Relaxed structures from a DFT study of interstitial H at the coincidence interface of Si-terminated CoSi2(111) with N-terminated wurtzite AlN(000-1)

They can include metastable forms and reference structures, such as a clean host or a free molecule. Learned potentials proposed many of the starting structures, and made any amorphous part.

A periodic cell (Al52Co36HN52Si72), relaxed in r2SCAN with the first 53 atoms held:
213
Lattice="11.2757 0 0 -5.6379 9.765 0 -1.1469 0.1713 22.6088" pbc="T T T"
Co 1.336 0.037 0.411
Co 5.09 0.062 0.425
Co 3.143 3.246 0.444
Co -0.554 3.274 0.433
Co -2.417 6.636 0.377
Co 5.113 6.554 0.401
Co 3.284 9.759 0.373
Co 6.971 3.286 0.582
Si -0.534 5.492 1.172
Si 3.195 5.456 1.185
Si 1.358 8.713 1.197
Si 5.07 2.213 1.343
Si 8.859 2.172 1.307
Si 6.989 5.485 1.274
Si 5.119 8.709 1.316
Si -2.42 8.757 1.317
Si 1.305 2.182 1.351
N 0.176 6.709 19.482
N 4.488 2.232 19.63
N 7.559 2.936 19.614
N -0.649 3.712 19.625
N 2.351 4.533 19.625
N 5.415 5.24 19.62
N -2.798 5.924 19.609
N 3.19 7.514 19.621
N -2.012 8.928 19.637
N 0.988 9.7 19.614
N 9.715 0.719 19.677
N 1.488 1.466 19.693
N -5.023 8.213 19.681
Al 6.229 1.706 20.177
Al 4.09 4 20.186
Al 7.144 4.7 20.184
Al -1.04 5.482 20.207
Al 1.856 6.281 20.202
Al -0.272 8.388 20.196
Al 3.259 0.918 20.273
Al -1.973 2.517 20.271
Al 1.117 3.248 20.291
Al 4.889 6.96 20.266
Al -3.301 7.631 20.295
Al 2.716 9.279 20.291
Al 0.179 0.21 20.4
Si 0.177 4.501 22.486
Si -5.459 7.832 22.547
Si 2.111 7.807 22.468
Si -1.71 7.852 22.473
Si -1.66 1.294 22.553
Si 2.057 1.276 22.568
Si 5.848 1.311 22.583
Si 3.943 4.515 22.59
Si -3.594 4.557 22.588
Co 0.189 6.721 22.59
Si 8.863 0.022 2.744
Si -2.421 6.579 2.747
Si 1.35 6.563 2.717
Si 1.339 0.034 2.793
Si 5.089 0.049 2.776
Si -0.532 3.263 2.774
Si 3.199 3.259 2.805
Si 6.967 3.269 2.846
Si 5.093 6.565 2.755
Co -0.508 5.48 3.425
Co 3.199 5.47 3.445
Co 6.968 5.485 3.512
Co 1.335 8.717 3.478
Co 1.323 2.169 3.637
Co 5.079 2.179 3.634
Co 8.873 2.158 3.564
Co -2.414 8.731 3.581
Co 5.083 8.735 3.587
Si -2.399 4.383 4.146
Si 1.341 4.373 4.294
Si 5.077 4.394 4.282
Si -0.533 7.636 4.303
Si 3.2 7.629 4.32
Si -4.308 7.654 4.313
Si -0.548 1.106 4.44
Si 6.988 1.095 4.377
Si 3.197 1.103 4.464
Si -0.504 5.482 5.723
Si 3.189 5.466 5.739
Si 8.871 2.157 5.824
Si 6.948 5.535 5.763
Si 1.345 8.711 5.802
Si 1.325 2.124 5.935
Si 5.09 2.163 5.892
Si -2.406 8.717 5.868
Si 5.044 8.787 5.895
Co -2.426 4.409 6.371
Co 1.357 4.392 6.604
Co 5.078 4.428 6.604
Co -0.498 7.597 6.63
Co 3.155 7.6 6.621
Co -4.332 7.734 6.622
Co 7.058 1.098 6.801
Co 3.185 1.053 6.879
Co -0.602 1.12 6.954
Si 7.01 3.341 7.078
Si -0.573 3.385 7.108
Si 5.066 6.596 7.14
Si 3.198 3.271 7.25
Si -2.458 6.524 7.172
Si -0.504 9.765 7.287
Si 1.321 6.479 7.474
Si 3.192 9.605 7.599
Si -4.341 9.771 7.73
Si -2.425 4.165 8.652
Si 5.182 3.746 8.761
Si 1.446 4.228 8.895
Si 3.224 7.234 8.876
Si -0.662 7.31 8.88
Si -4.486 7.467 8.872
Si 6.936 0.553 9.035
Si -0.772 0.764 9.217
Co 7.138 2.787 9.241
Co -0.541 3.095 9.289
Co 5.125 5.919 9.258
Co 3.369 2.585 9.403
Co -2.574 6.265 9.41
Co -0.966 9.555 9.458
Co 1.462 6.287 10.066
Co 2.934 9.114 10.134
Si 6.962 4.855 10.214
Si 5.439 1.811 10.334
Si 8.951 2.172 10.337
Si 3.567 4.617 10.344
Si -0.694 5.219 10.281
Co -4.768 9.529 10.253
Si 1.195 2.337 10.409
Si 4.954 7.785 10.495
Si -2.875 8.181 10.479
Si 0.643 8.428 10.517
Si 2.985 0.767 10.593
H -2.988 5.919 10.742
N 6.037 1.768 12.122
N 9.17 2.387 12.125
N 1.079 3.042 12.144
N 3.963 4.144 12.123
N 7.041 4.768 12.091
N -1.026 5.361 12.112
N 1.906 6.209 12.2
N 4.966 7.149 12.202
N -0.078 8.473 12.215
N 2.768 9.26 12.231
N 0.236 0.192 12.294
N -3.107 7.778 12.258
N 3.211 0.944 12.379
Al 9.756 0.639 12.736
Al 7.432 2.984 12.656
Al -0.689 3.582 12.665
Al 5.323 5.344 12.687
Al -2.794 5.947 12.674
Al 3.155 7.513 12.738
Al 4.386 2.344 12.8
Al 2.235 4.479 12.762
Al 0.23 6.678 12.753
Al -4.915 8.28 12.818
Al 1.094 9.826 12.797
Al 1.47 1.377 12.93
Al -1.82 9.001 12.862
N 7.522 2.974 14.58
N -0.689 3.67 14.583
N 5.365 5.25 14.604
N -2.844 5.949 14.585
N 9.738 0.709 14.657
N 4.484 2.274 14.682
N 2.307 4.452 14.656
N 0.163 6.714 14.652
N 3.21 7.483 14.656
N -4.977 8.213 14.705
N -1.939 8.982 14.721
N 1.045 9.779 14.678
N 1.485 1.452 14.778
Al -2.007 2.45 15.211
Al 7.105 4.728 15.196
Al -1.122 5.428 15.192
Al 1.915 6.225 15.215
Al 4.951 6.996 15.243
Al 2.79 9.243 15.239
Al 0.177 0.194 15.297
Al 3.227 0.971 15.301
Al 6.228 1.755 15.252
Al 1.029 3.204 15.281
Al 4.058 4.017 15.256
Al -3.252 7.703 15.256
Al -0.219 8.478 15.259
N 6.236 1.728 17.146
N -1.99 2.462 17.122
N 7.119 4.716 17.108
N -1.121 5.437 17.081
N 1.926 6.231 17.102
N 4.95 6.986 17.146
N -0.252 8.476 17.13
N 2.777 9.245 17.14
N 0.177 0.204 17.191
N 3.217 0.957 17.187
N 1.05 3.217 17.168
N 4.078 3.994 17.151
N -3.282 7.7 17.151
Al 0.179 6.708 17.631
Al 4.5 2.231 17.737
Al 7.558 2.962 17.715
Al -0.684 3.706 17.729
Al 2.337 4.496 17.73
Al 5.394 5.242 17.722
Al -2.833 5.95 17.712
Al 3.208 7.494 17.719
Al -1.99 8.955 17.739
Al 1.037 9.723 17.72
Al 9.72 0.713 17.767
Al 1.475 1.459 17.782
Al -5.017 8.22 17.772

A slab (Al52Co36HN52Si72, net moment 6.9 μB), relaxed in r2SCAN with the first 53 atoms held:
213
Lattice="11.2757 0 0 -5.6379 9.765 0 0 0 33.66" pbc="T T F"
N 0.176 6.709 13.651
N 9.715 0.719 13.846
N 4.488 2.232 13.799
N 7.559 2.936 13.782
N -0.649 3.712 13.794
N 2.351 4.533 13.793
N 5.415 5.24 13.789
N -2.798 5.924 13.778
N 3.19 7.514 13.79
N 6.253 8.213 13.85
N -2.012 8.928 13.806
N 0.988 9.7 13.783
N 1.488 1.466 13.862
Al 6.229 1.706 14.346
Al 3.259 0.918 14.441
Al 9.303 2.517 14.44
Al 4.09 4 14.354
Al 7.144 4.7 14.353
Al -1.04 5.482 14.376
Al 1.856 6.281 14.371
Al 4.889 6.96 14.434
Al -0.272 8.388 14.364
Al 1.117 3.248 14.46
Al -3.301 7.631 14.463
Al 2.716 9.279 14.459
Al 0.179 0.21 14.569
Si 2.111 7.807 16.637
Si -1.71 7.852 16.642
Si 2.057 1.276 16.737
Si 9.616 1.294 16.721
Si 0.177 4.501 16.654
Si 5.817 7.832 16.716
Si 5.848 1.311 16.752
Si 3.943 4.515 16.758
Si 7.682 4.557 16.756
Co 0.189 6.721 16.759
Co 0.189 0.208 17.189
Co 3.943 0.233 17.203
Co 7.775 0.165 17.151
Co -1.701 3.445 17.211
Co 1.996 3.418 17.222
Co 3.966 6.725 17.178
Co -3.564 6.808 17.154
Co 5.824 3.458 17.36
Si -1.681 5.663 17.95
Si 2.048 5.628 17.963
Si 0.211 8.884 17.974
Si 7.712 2.344 18.084
Si 0.158 2.354 18.128
Si 3.924 2.384 18.12
Si 5.842 5.656 18.052
Si -3.567 8.929 18.094
Si 3.972 8.88 18.094
H 1.065 3.197 5.373
N 1.046 3.208 6.395
N 3.214 0.973 6.542
N 9.292 2.467 6.507
N 4.953 6.968 6.5
N -0.261 8.472 6.539
N 0.179 0.212 6.619
N 6.25 1.714 6.628
N 4.077 3.967 6.555
N 7.112 4.718 6.626
N -1.115 5.457 6.555
N 1.907 6.218 6.623
N -3.287 7.729 6.615
N 2.783 9.226 6.615
Al 4.467 2.234 6.932
Al -0.725 3.714 6.91
Al 5.325 5.242 6.914
Al 0.12 6.739 6.914
Al 3.281 7.453 6.941
Al 6.204 8.175 6.95
Al -1.951 9.023 6.911
Al 9.705 0.78 6.952
Al 1.529 1.462 6.958
Al 7.617 2.947 6.955
Al 2.377 4.435 6.953
Al -2.801 5.956 6.952
Al 1.002 9.68 6.951
N 9.731 0.689 8.896
N 1.463 1.478 8.888
N 4.525 2.203 8.91
N 7.547 2.969 8.905
N -0.658 3.693 8.875
N 2.329 4.455 8.882
N 5.393 5.221 8.903
N -2.875 5.971 8.892
N 0.196 6.716 8.891
N 3.206 7.48 8.887
N 6.261 8.242 8.896
N -2.012 8.962 8.889
N 1.063 9.744 8.893
Al -1.112 5.448 9.341
Al -0.263 8.475 9.349
Al 0.186 0.215 9.443
Al 3.207 0.954 9.387
Al 6.248 1.719 9.432
Al 9.304 2.461 9.381
Al 4.087 3.965 9.378
Al 7.11 4.718 9.427
Al 1.917 6.216 9.4
Al 4.955 6.977 9.385
Al -3.295 7.722 9.428
Al 2.784 9.227 9.429
Al 1.043 3.213 9.452
N 3.202 0.953 11.346
N 9.3 2.456 11.332
N 4.082 3.976 11.337
N -1.12 5.447 11.282
N 1.931 6.227 11.31
N 4.948 6.987 11.337
N -0.27 8.48 11.29
N 0.183 0.212 11.374
N 6.244 1.71 11.358
N 1.065 3.21 11.366
N 7.126 4.71 11.352
N -3.302 7.707 11.354
N 2.778 9.24 11.35
Al 0.175 6.717 11.762
Al 9.723 0.715 11.905
Al 1.484 1.458 11.919
Al 4.498 2.217 11.859
Al 7.564 2.951 11.859
Al -0.676 3.714 11.858
Al 2.352 4.489 11.867
Al 5.39 5.231 11.854
Al -2.831 5.955 11.854
Al 3.211 7.488 11.861
Al 6.249 8.222 11.909
Al -1.998 8.959 11.86
Al 1.026 9.71 11.857
Si 7.716 0.202 19.549
Si -3.57 6.734 19.539
Si 0.189 6.721 19.491
Si 3.954 6.72 19.546
Si 0.188 0.207 19.578
Si 3.945 0.216 19.566
Si -1.698 3.458 19.564
Si 2.054 3.458 19.577
Si 5.826 3.465 19.633
Co -1.668 5.65 20.227
Co 2.048 5.651 20.236
Co 0.193 8.866 20.238
Co 7.715 2.363 20.342
Co 5.833 5.652 20.324
Co -3.567 8.893 20.34
Co 3.947 8.885 20.337
Co 0.18 2.375 20.362
Co 3.934 2.375 20.364
Si 2.064 1.292 21.113
Si 5.828 1.271 21.08
Si 9.584 1.286 21.109
Si 0.187 4.559 21.082
Si 3.934 4.568 21.071
Si 7.727 4.56 21.065
Si -1.682 7.802 21.081
Si 2.065 7.8 21.084
Si 5.83 7.806 21.099
Si 7.716 2.376 22.643
Si -1.677 5.64 22.571
Si 2.068 5.639 22.577
Si 5.835 5.638 22.631
Si -3.558 8.889 22.646
Si 0.198 8.881 22.578
Si 3.954 8.886 22.645
Si 0.195 2.381 22.661
Si 3.953 2.377 22.658
Co 2.074 1.294 23.409
Co 5.834 1.279 23.376
Co 9.591 1.289 23.405
Co 0.195 4.562 23.372
Co 3.945 4.56 23.369
Co 7.725 4.555 23.363
Co -1.673 7.799 23.372
Co 2.068 7.799 23.374
Co 5.837 7.804 23.396
Si 5.835 3.466 24.138
Si 0.196 0.206 24.169
Si 3.959 0.199 24.159
Si 7.709 0.198 24.16
Si -1.679 3.472 24.153
Si 2.071 3.475 24.158
Si -3.552 6.719 24.153
Si 0.197 6.72 24.163
Si 3.948 6.722 24.154
Si 2.078 1.293 25.706
Si 5.836 1.288 25.679
Si 9.595 1.292 25.703
Si 0.198 4.554 25.677
Si 3.953 4.552 25.674
Si 7.719 4.551 25.669
Si -1.677 7.802 25.676
Si 2.074 7.802 25.678
Si 5.837 7.804 25.697
Co 3.96 0.207 26.448
Co 7.715 0.207 26.448
Co -1.681 3.466 26.441
Co 2.079 3.467 26.446
Co 5.837 3.465 26.426
Co -3.558 6.717 26.442
Co 3.957 6.718 26.442
Co 0.199 0.208 26.455
Co 0.199 6.719 26.455
Si 0.198 2.385 27.1
Si 3.963 2.382 27.089
Si 7.712 2.383 27.088
Si -1.681 5.633 27.103
Si 2.079 5.635 27.106
Si 5.838 5.628 27.087
Si -3.554 8.883 27.102
Si 0.2 8.886 27.109
Si 3.953 8.884 27.103

A slab (Al52Co36HN52Si72, net moment 8 μB), relaxed in r2SCAN with the first 53 atoms held:
213
Lattice="11.2757 0 0 -5.6379 9.765 0 0 0 33.66" pbc="T T F"
N 0.176 6.709 13.651
N 9.715 0.719 13.846
N 4.488 2.232 13.799
N 7.559 2.936 13.782
N -0.649 3.712 13.794
N 2.351 4.533 13.793
N 5.415 5.24 13.789
N -2.798 5.924 13.778
N 3.19 7.514 13.79
N 6.253 8.213 13.85
N -2.012 8.928 13.806
N 0.988 9.7 13.783
N 1.488 1.466 13.862
Al 6.229 1.706 14.346
Al 3.259 0.918 14.441
Al 9.303 2.517 14.44
Al 4.09 4 14.354
Al 7.144 4.7 14.353
Al -1.04 5.482 14.376
Al 1.856 6.281 14.371
Al 4.889 6.96 14.434
Al -0.272 8.388 14.364
Al 1.117 3.248 14.46
Al -3.301 7.631 14.463
Al 2.716 9.279 14.459
Al 0.179 0.21 14.569
Si 2.111 7.807 16.637
Si -1.71 7.852 16.642
Si 2.057 1.276 16.737
Si 9.616 1.294 16.721
Si 0.177 4.501 16.654
Si 5.817 7.832 16.716
Si 5.848 1.311 16.752
Si 3.943 4.515 16.758
Si 7.682 4.557 16.756
Co 0.189 6.721 16.759
Co 0.189 0.208 17.189
Co 3.943 0.233 17.203
Co 7.775 0.165 17.151
Co -1.701 3.445 17.211
Co 1.996 3.418 17.222
Co 3.966 6.725 17.178
Co -3.564 6.808 17.154
Co 5.824 3.458 17.36
Si -1.681 5.663 17.95
Si 2.048 5.628 17.963
Si 0.211 8.884 17.974
Si 7.712 2.344 18.084
Si 0.158 2.354 18.128
Si 3.924 2.384 18.12
Si 5.842 5.656 18.052
Si -3.567 8.929 18.094
Si 3.972 8.88 18.094
N 3.216 0.968 6.535
N 9.28 2.467 6.501
N -1.122 5.465 6.548
N 4.951 6.968 6.5
N -0.26 8.471 6.54
N 0.175 0.207 6.617
N 6.244 1.714 6.627
N 1.04 3.209 6.616
N 4.081 3.968 6.551
N 7.111 4.72 6.626
N 1.91 6.225 6.621
N -3.29 7.731 6.614
N 2.782 9.23 6.614
Al 9.705 0.783 6.947
Al 4.462 2.233 6.927
Al -0.749 3.721 6.897
Al 5.327 5.244 6.912
Al 0.121 6.737 6.909
Al 3.281 7.458 6.939
Al 6.202 8.173 6.949
Al -1.95 9.02 6.908
Al 1.001 9.682 6.95
Al 1.532 1.44 6.964
Al 7.609 2.947 6.953
Al 2.391 4.451 6.957
Al -2.806 5.96 6.951
N 9.731 0.691 8.894
N 1.466 1.464 8.904
N 4.523 2.202 8.908
N 7.544 2.968 8.905
N -0.668 3.696 8.882
N 2.34 4.465 8.897
N 5.394 5.22 8.902
N -2.875 5.973 8.892
N 0.197 6.716 8.889
N 3.206 7.483 8.887
N 6.259 8.24 8.896
N -2.011 8.961 8.888
N 1.062 9.745 8.892
Al -1.113 5.453 9.343
Al -0.262 8.475 9.348
Al 0.181 0.21 9.447
Al 3.212 0.951 9.394
Al 6.247 1.719 9.431
Al 9.299 2.458 9.382
Al 1.045 3.213 9.431
Al 4.093 3.964 9.385
Al 7.111 4.718 9.427
Al 1.918 6.223 9.403
Al 4.954 6.976 9.385
Al -3.296 7.723 9.428
Al 2.784 9.23 9.428
N 3.204 0.952 11.349
N 9.299 2.456 11.333
N 4.084 3.975 11.339
N -1.12 5.448 11.282
N 1.931 6.23 11.313
N 4.948 6.987 11.337
N -0.27 8.48 11.29
N 2.777 9.241 11.349
N 0.181 0.21 11.376
N 6.243 1.711 11.357
N 1.065 3.21 11.358
N 7.126 4.71 11.352
N -3.302 7.707 11.354
Al 0.175 6.718 11.764
Al 9.723 0.715 11.907
Al 1.482 1.459 11.916
Al 4.498 2.216 11.862
Al 7.564 2.951 11.859
Al -0.674 3.714 11.854
Al 2.351 4.488 11.864
Al 5.39 5.232 11.856
Al -2.832 5.955 11.854
Al 3.211 7.489 11.862
Al 6.249 8.222 11.91
Al -1.998 8.958 11.861
Al 1.026 9.711 11.857
Si 7.718 0.202 19.549
Si -3.57 6.735 19.54
Si 0.19 6.721 19.489
Si 3.956 6.721 19.547
Si 0.188 0.206 19.58
Si 3.944 0.217 19.567
Si -1.697 3.457 19.565
Si 2.054 3.456 19.578
Si 5.826 3.465 19.635
Co -1.668 5.65 20.224
Co 2.049 5.651 20.233
Co 0.194 8.866 20.236
Co 7.716 2.363 20.344
Co 5.833 5.654 20.326
Co -3.566 8.893 20.337
Co 3.948 8.886 20.338
Co 0.181 2.374 20.363
Co 3.934 2.375 20.365
Si 2.064 1.29 21.125
Si 5.828 1.271 21.08
Si 9.584 1.286 21.119
Si 0.188 4.559 21.079
Si 3.934 4.569 21.073
Si 7.727 4.559 21.066
Si -1.682 7.802 21.077
Si 2.066 7.8 21.081
Si 5.832 7.808 21.111
Si 7.72 2.373 22.648
Si -1.676 5.639 22.567
Si 2.068 5.639 22.572
Si 5.834 5.647 22.635
Si -3.559 8.889 22.64
Si 0.199 8.88 22.575
Si 3.957 8.887 22.646
Si 0.195 2.376 22.662
Si 3.944 2.374 22.662
Co 2.065 1.286 23.423
Co 5.832 1.278 23.374
Co 9.598 1.285 23.417
Co 0.197 4.558 23.366
Co 3.941 4.562 23.37
Co 7.725 4.558 23.361
Co -1.674 7.799 23.362
Co 2.071 7.799 23.368
Co 5.838 7.816 23.411
Si 5.834 3.467 24.134
Si 0.192 0.208 24.22
Si 3.957 0.196 24.164
Si 7.709 0.197 24.16
Si -1.678 3.471 24.154
Si 2.069 3.473 24.161
Si -3.551 6.721 24.159
Si 0.198 6.719 24.15
Si 3.949 6.723 24.158
Si 2.076 1.286 25.708
Si 5.828 1.285 25.677
Si 9.608 1.283 25.716
Si 0.194 4.558 25.668
Si 3.946 4.555 25.677
Si 7.717 4.559 25.667
Si -1.658 7.79 25.654
Si 2.068 7.801 25.67
Si 5.841 7.807 25.699
Co 7.71 0.212 26.449
Co -1.688 3.466 26.442
Co 5.835 3.465 26.419
Co 0.202 6.716 26.442
Co 3.949 0.197 26.458
Co 2.074 3.458 26.453
Co -3.556 6.731 26.452
Co 3.961 6.724 26.45
Co 0.197 0.207 26.573
Si 0.186 2.427 27.097
Si 3.969 2.38 27.083
Si 7.702 2.387 27.086
Si -1.678 5.634 27.109
Si 2.076 5.635 27.114
Si 5.842 5.623 27.081
Si -3.521 8.864 27.127
Si 0.199 8.883 27.114
Si 3.909 8.872 27.101
H -4.808 9.601 27.991

A slab (Al52Co36HN52Si72, net moment 7 μB), relaxed in r2SCAN with the first 53 atoms held:
213
Lattice="11.2757 0 0 -5.6379 9.765 0 0 0 33.66" pbc="T T F"
N 0.176 6.709 13.651
N 9.715 0.719 13.846
N 4.488 2.232 13.799
N 7.559 2.936 13.782
N -0.649 3.712 13.794
N 2.351 4.533 13.793
N 5.415 5.24 13.789
N -2.798 5.924 13.778
N 3.19 7.514 13.79
N 6.253 8.213 13.85
N -2.012 8.928 13.806
N 0.988 9.7 13.783
N 1.488 1.466 13.862
Al 6.229 1.706 14.346
Al 3.259 0.918 14.441
Al 9.303 2.517 14.44
Al 4.09 4 14.354
Al 7.144 4.7 14.353
Al -1.04 5.482 14.376
Al 1.856 6.281 14.371
Al 4.889 6.96 14.434
Al -0.272 8.388 14.364
Al 1.117 3.248 14.46
Al -3.301 7.631 14.463
Al 2.716 9.279 14.459
Al 0.179 0.21 14.569
Si 2.111 7.807 16.637
Si -1.71 7.852 16.642
Si 2.057 1.276 16.737
Si 9.616 1.294 16.721
Si 0.177 4.501 16.654
Si 5.817 7.832 16.716
Si 5.848 1.311 16.752
Si 3.943 4.515 16.758
Si 7.682 4.557 16.756
Co 0.189 6.721 16.759
Co 0.189 0.208 17.189
Co 3.943 0.233 17.203
Co 7.775 0.165 17.151
Co -1.701 3.445 17.211
Co 1.996 3.418 17.222
Co 3.966 6.725 17.178
Co -3.564 6.808 17.154
Co 5.824 3.458 17.36
Si -1.681 5.663 17.95
Si 2.048 5.628 17.963
Si 0.211 8.884 17.974
Si 7.712 2.344 18.084
Si 0.158 2.354 18.128
Si 3.924 2.384 18.12
Si 5.842 5.656 18.052
Si -3.567 8.929 18.094
Si 3.972 8.88 18.094
H 3.213 0.978 5.379
N 3.213 0.969 6.402
N 0.184 0.207 6.528
N 9.284 2.464 6.535
N 4.078 3.963 6.512
N -1.126 5.468 6.546
N 4.951 6.965 6.542
N -0.263 8.479 6.513
N 6.239 1.71 6.628
N 1.047 3.207 6.619
N 7.109 4.712 6.627
N 1.907 6.225 6.622
N -3.297 7.732 6.618
N 2.787 9.235 6.616
Al 9.772 0.755 6.917
Al -0.739 3.731 6.91
Al 2.404 4.45 6.948
Al 5.319 5.221 6.914
Al 0.117 6.748 6.899
Al 6.191 8.239 6.924
Al -1.936 8.98 6.941
Al 1.001 9.676 6.945
Al 1.452 1.409 6.96
Al 4.483 2.272 6.956
Al 7.601 2.94 6.966
Al -2.813 5.958 6.951
Al 3.268 7.463 6.955
N 9.72 0.698 8.894
N 1.505 1.466 8.889
N 4.504 2.183 8.894
N 7.539 2.969 8.909
N -0.666 3.691 8.886
N 2.337 4.469 8.893
N 5.393 5.214 8.903
N -2.872 5.974 8.892
N 0.193 6.72 8.886
N 3.208 7.484 8.893
N 6.262 8.222 8.897
N -2.019 8.99 8.876
N 1.061 9.745 8.89
Al -1.111 5.452 9.343
Al -0.263 8.479 9.344
Al 0.185 0.208 9.396
Al 6.243 1.714 9.429
Al 9.296 2.452 9.386
Al 1.053 3.209 9.427
Al 4.086 3.963 9.378
Al 7.111 4.722 9.429
Al 1.914 6.224 9.402
Al 4.96 6.973 9.386
Al -3.301 7.725 9.425
Al 2.786 9.238 9.427
Al 3.207 0.954 9.461
N 9.297 2.458 11.336
N 4.083 3.971 11.335
N -1.119 5.448 11.282
N 1.93 6.229 11.313
N 4.947 6.984 11.34
N -0.274 8.481 11.286
N 0.184 0.212 11.356
N 3.206 0.951 11.376
N 6.239 1.712 11.354
N 1.066 3.207 11.355
N 7.126 4.711 11.352
N -3.297 7.709 11.351
N 2.775 9.24 11.351
Al 0.174 6.718 11.762
Al 9.726 0.713 11.897
Al 1.474 1.458 11.92
Al 4.501 2.22 11.874
Al 7.564 2.952 11.859
Al -0.674 3.713 11.853
Al 2.35 4.487 11.862
Al 5.389 5.232 11.855
Al -2.831 5.955 11.854
Al 3.211 7.489 11.861
Al 6.249 8.225 11.899
Al -1.997 8.953 11.874
Al 1.025 9.71 11.856
Si 7.717 0.202 19.549
Si -3.569 6.734 19.539
Si 0.19 6.722 19.49
Si 3.955 6.72 19.546
Si 0.188 0.207 19.578
Si 3.945 0.217 19.566
Si -1.698 3.459 19.564
Si 2.054 3.458 19.577
Si 5.826 3.465 19.633
Co -1.668 5.651 20.227
Co 2.048 5.651 20.236
Co 0.193 8.866 20.238
Co 7.715 2.363 20.342
Co 5.834 5.652 20.325
Co -3.567 8.893 20.34
Co 3.948 8.885 20.337
Co 0.181 2.375 20.362
Co 3.935 2.376 20.364
Si 2.064 1.292 21.113
Si 5.828 1.271 21.08
Si 9.584 1.286 21.109
Si 0.188 4.56 21.082
Si 3.935 4.569 21.071
Si 7.727 4.56 21.066
Si -1.682 7.802 21.082
Si 2.066 7.8 21.084
Si 5.83 7.806 21.099
Si 7.716 2.376 22.643
Si -1.677 5.64 22.571
Si 2.069 5.639 22.577
Si 5.836 5.638 22.631
Si -3.557 8.889 22.646
Si 0.198 8.881 22.578
Si 3.954 8.886 22.645
Si 0.196 2.381 22.661
Si 3.953 2.378 22.658
Co 2.074 1.294 23.409
Co 5.835 1.279 23.376
Co 9.592 1.29 23.405
Co 0.196 4.562 23.372
Co 3.945 4.56 23.369
Co 7.726 4.556 23.363
Co -1.673 7.799 23.372
Co 2.068 7.799 23.374
Co 5.837 7.805 23.396
Si 5.836 3.466 24.138
Si 0.196 0.206 24.169
Si 3.959 0.199 24.159
Si 7.709 0.198 24.16
Si -1.678 3.472 24.153
Si 2.071 3.475 24.158
Si -3.551 6.719 24.153
Si 0.197 6.721 24.163
Si 3.949 6.722 24.154
Si 2.078 1.293 25.706
Si 5.837 1.289 25.679
Si 9.595 1.292 25.703
Si 0.198 4.554 25.677
Si 3.953 4.552 25.674
Si 7.72 4.552 25.669
Si -1.676 7.802 25.676
Si 2.074 7.802 25.678
Si 5.838 7.804 25.697
Co 3.96 0.207 26.448
Co 7.715 0.208 26.448
Co -1.68 3.466 26.441
Co 2.079 3.467 26.446
Co 5.838 3.465 26.426
Co -3.557 6.717 26.442
Co 3.957 6.718 26.442
Co 0.2 0.208 26.455
Co 0.2 6.719 26.455
Si 0.198 2.386 27.1
Si 3.964 2.382 27.089
Si 7.712 2.383 27.088
Si -1.68 5.633 27.104
Si 2.079 5.635 27.106
Si 5.838 5.629 27.087
Si -3.554 8.883 27.102
Si 0.2 8.886 27.109
Si 3.954 8.884 27.103
